Relaxed surfaces of PbClBr (Pnma)

Miller indices refer to the conventional cell with roughly a = 7.8 Å, b = 4.6 Å, c = 9.3 Å. A slab's termination, or an adsorbate's site, needn't be the most stable one. Unless it was free, the lattice is the bulk crystal's, which may come from another functional.

A (001) slab (8 Br, 8 Cl and 8 Pb atoms), relaxed in r2SCAN with the first 12 atoms held:
24
Lattice="4.6168 0 0 0 7.8362 0 0 0 31.4804" pbc="T T F"
Br 1.154 0.2 11.865
Pb 3.463 5.877 12.52
Cl 3.463 2.814 12.765
Cl 1.154 5.022 14.061
Pb 1.154 1.959 14.305
Br 3.463 7.636 14.96
Br 3.463 3.718 16.521
Pb 1.154 5.877 17.175
Cl 1.154 1.104 17.42
Cl 3.463 6.733 18.716
Pb 3.463 1.959 18.96
Br 1.154 4.118 19.615
Br 3.463 3.852 7.124
Cl 1.154 1.067 7.961
Pb 1.154 5.703 8.016
Pb 3.463 1.877 9.445
Cl 3.463 6.745 9.419
Br 1.154 4.084 10.336
Br 1.154 0.166 21.144
Pb 3.463 5.795 22.036
Cl 3.463 2.827 22.062
Pb 1.154 1.785 23.465
Cl 1.154 4.985 23.519
Br 3.463 7.77 24.356

A (102) slab (12 Br, 12 Cl and 12 Pb atoms), relaxed in r2SCAN:
36
Lattice="4.6168 0 0 0 18.2293 0 0 0 26.4136" pbc="T T F"
Cl 1.154 15.049 7.224
Br 3.463 18.11 7.749
Cl 3.463 7.526 8.024
Br 3.463 3.913 8.318
Pb 3.463 15.423 8.765
Pb 1.154 5.879 9.041
Pb 1.154 1.192 9.437
Pb 3.463 10.109 9.598
Br 1.154 12.317 9.912
Cl 1.154 8.647 10.37
Br 1.154 16.752 10.698
Cl 3.463 1.182 11.229
Cl 1.154 3.745 11.185
Br 3.463 6.384 11.767
Cl 3.463 14.243 12.05
Br 3.463 10.449 12.471
Pb 3.463 3.625 12.928
Pb 1.154 12.757 12.925
Pb 1.154 7.868 13.485
Pb 3.463 16.964 13.488
Br 1.154 1.043 13.943
Cl 1.154 15.478 14.364
Br 1.154 5.108 14.647
Cl 3.463 7.748 15.228
Cl 1.154 10.311 15.185
Br 3.463 12.969 15.716
Cl 3.463 2.845 16.043
Br 3.463 17.405 16.502
Pb 1.154 1.384 16.815
Pb 3.463 10.3 16.976
Pb 3.463 5.614 17.373
Pb 1.154 14.298 17.649
Br 1.154 7.579 18.096
Cl 1.154 3.967 18.39
Br 1.154 11.611 18.665
Cl 3.463 14.672 19.189

A (101) slab (8 Br, 8 Cl and 8 Pb atoms), relaxed in r2SCAN:
24
Lattice="4.6168 0 0 0 12.1693 0 0 0 25.5564" pbc="T T F"
Cl 1.154 11.612 7.147
Cl 1.154 4.794 7.795
Pb 3.463 6.441 8.005
Br 3.463 2.091 8.679
Pb 3.463 11.414 8.731
Br 1.154 8.349 8.955
Pb 1.154 2.919 10.64
Br 3.463 5.682 10.672
Br 1.154 12.123 11.021
Cl 3.463 9.378 11.513
Pb 1.154 7.714 12.056
Cl 3.463 2.349 12.366
Cl 1.154 4.775 13.191
Pb 3.463 11.578 13.5
Cl 1.154 9.915 14.043
Br 3.463 7.17 14.536
Br 1.154 1.441 14.885
Pb 3.463 4.204 14.916
Br 3.463 10.943 16.601
Pb 1.154 7.879 16.825
Br 1.154 5.032 16.877
Pb 1.154 0.682 17.552
Cl 3.463 2.329 17.761
Cl 3.463 7.681 18.409

A (100) slab (8 Br, 8 Cl and 8 Pb atoms), relaxed in r2SCAN:
24
Lattice="4.6168 0 0 0 9.3105 0 0 0 31.8032" pbc="T T F"
Cl 1.154 9.026 6.859
Pb 3.463 0.649 8.143
Br 3.463 7.709 9.792
Br 1.154 1.599 10.193
Cl 1.154 5.209 11.048
Pb 1.154 8.377 11.867
Pb 3.463 3.855 12.104
Cl 3.463 0.628 12.8
Br 3.463 6.221 13.753
Br 1.154 3.1 14.203
Cl 1.154 8.66 15.012
Pb 3.463 0.888 15.774
Pb 1.154 5.543 16.029
Cl 3.463 4.004 16.791
Br 3.463 7.755 17.6
Br 1.154 1.566 18.05
Cl 1.154 5.284 19.003
Pb 1.154 8.511 19.699
Pb 3.463 3.721 19.936
Cl 3.463 0.553 20.755
Br 3.463 6.254 21.61
Br 1.154 3.054 22.012
Pb 1.154 5.305 23.66
Cl 3.463 4.371 24.944
